Relaxed point defects in Ba3Ir2O7 (I4/mmm)

Each is one defect in a periodic cell, named by the atoms that it adds and removes. Nearby atoms may have rearranged, and its site needn't be the most stable one. Unless it was free, the lattice is the bulk crystal's, which may come from another functional.

One O vacancy (Ba27Ir18O62, net moment 1.1 μB), relaxed in r2SCAN:
107
Lattice="12.0415 0 0 -6.0208 -6.0208 10.7421 0 -24.083 21.4842" pbc="T T T"
O 0 -2.258 2.05
Ir 1.977 -2.007 2.062
Ir 6.021 -1.988 2.067
Ir 10.064 -2.007 2.062
O 4 -1.87 2.057
O 8.041 -1.87 2.057
Ba 0 -4.014 4.004
Ba 4.028 -4.014 3.958
Ba 8.013 -4.014 3.958
O 3.98 -4.014 6.64
O 8.062 -4.014 6.64
Ba 6.021 -6.063 6.735
O 0 -4.014 6.688
Ba 2.019 -6.005 6.803
Ba 10.023 -6.005 6.803
O 6.021 -8.209 8.611
O 4.108 -6.03 8.643
O 7.934 -6.03 8.643
Ir 0 -8.02 8.692
Ir 4.008 -8.05 8.659
Ir 8.034 -8.05 8.659
O 2.002 -7.913 8.709
O 10.04 -7.913 8.709
O 0 -6.016 8.735
O 0 -12.002 10.746
Ba 6.021 -10.035 10.71
O 0 -8.067 10.746
O 4.039 -8.019 10.726
O 8.002 -8.019 10.726
Ba 6.021 -6.077 10.656
Ba -1.991 -10.035 10.755
Ba 1.991 -10.035 10.755
O 0 -14.063 12.774
O 4.206 -14.071 12.785
O 7.836 -14.071 12.785
O -2.02 -12.178 12.799
O 2.02 -12.178 12.799
Ir 0 -12.06 12.809
Ir 4.043 -12.042 12.804
Ir 7.998 -12.042 12.804
O 6.021 -11.79 12.793
O -3.794 -10.035 12.784
O 0 -10.035 12.846
O 3.794 -10.035 12.784
Ba -2.052 -14.084 14.664
Ba 2.052 -14.084 14.664
O 0 -16.055 14.793
O 4.182 -16.055 14.81
O 7.859 -16.055 14.81
Ba 6.021 -13.991 14.769
O 0 -12.084 14.826
O -4.024 -12.034 14.832
O 4.024 -12.034 14.832
O 6.021 -18.091 17.416
O 2.037 -18.032 17.377
O 10.004 -18.032 17.377
O -2.037 -14.078 17.377
O 2.037 -14.078 17.377
O 6.021 -14.02 17.416
Ba 0 -16.055 17.468
Ba 4.049 -16.055 17.518
Ba 7.992 -16.055 17.518
O 1.913 -20.06 19.385
O 10.128 -20.06 19.385
Ir 6.021 -18.07 19.434
Ir -2.013 -18.04 19.401
Ir 2.013 -18.04 19.401
O 0 -17.881 19.353
O -2.22 -16.055 19.443
O 2.22 -16.055 19.443
O 6.021 -16.055 19.372
O 6.021 -20.074 19.477
O 4.019 -18.176 19.451
O 8.022 -18.176 19.451
Ba 0 -20.013 21.398
Ba 3.978 -24.063 21.499
Ba 8.063 -24.063 21.499
O -1.899 -22.076 21.474
O 1.899 -22.076 21.474
O 6.021 -22.076 21.507
Ba -3.978 -20.089 21.499
Ba 3.978 -20.089 21.499
O -1.981 -18.071 21.468
O 1.981 -18.071 21.468
O -1.815 -24.06 23.528
O 1.815 -24.06 23.528
O 6.021 -24.069 23.516
Ir -1.792 -22.076 23.532
Ir 1.792 -22.076 23.532
Ir 6.021 -22.076 23.531
O -3.986 -22.076 23.56
O 3.986 -22.076 23.56
Ba -3.969 -24.047 25.406
Ba 3.969 -24.047 25.406
Ba 0 -24.14 25.511
O -1.997 -26.097 25.574
O 1.997 -26.097 25.574
O 6.021 -26.047 25.568
Ba 6.021 -26.048 28.219
Ba -2.019 -26.106 28.287
Ba 2.019 -26.106 28.287
O 6.021 -28.097 30.007
Ir -4.041 -28.097 30.141
Ir 4.041 -28.097 30.141
O -2.024 -28.097 30.235
Ir 0 -28.097 30.187
O 2.024 -28.097 30.235
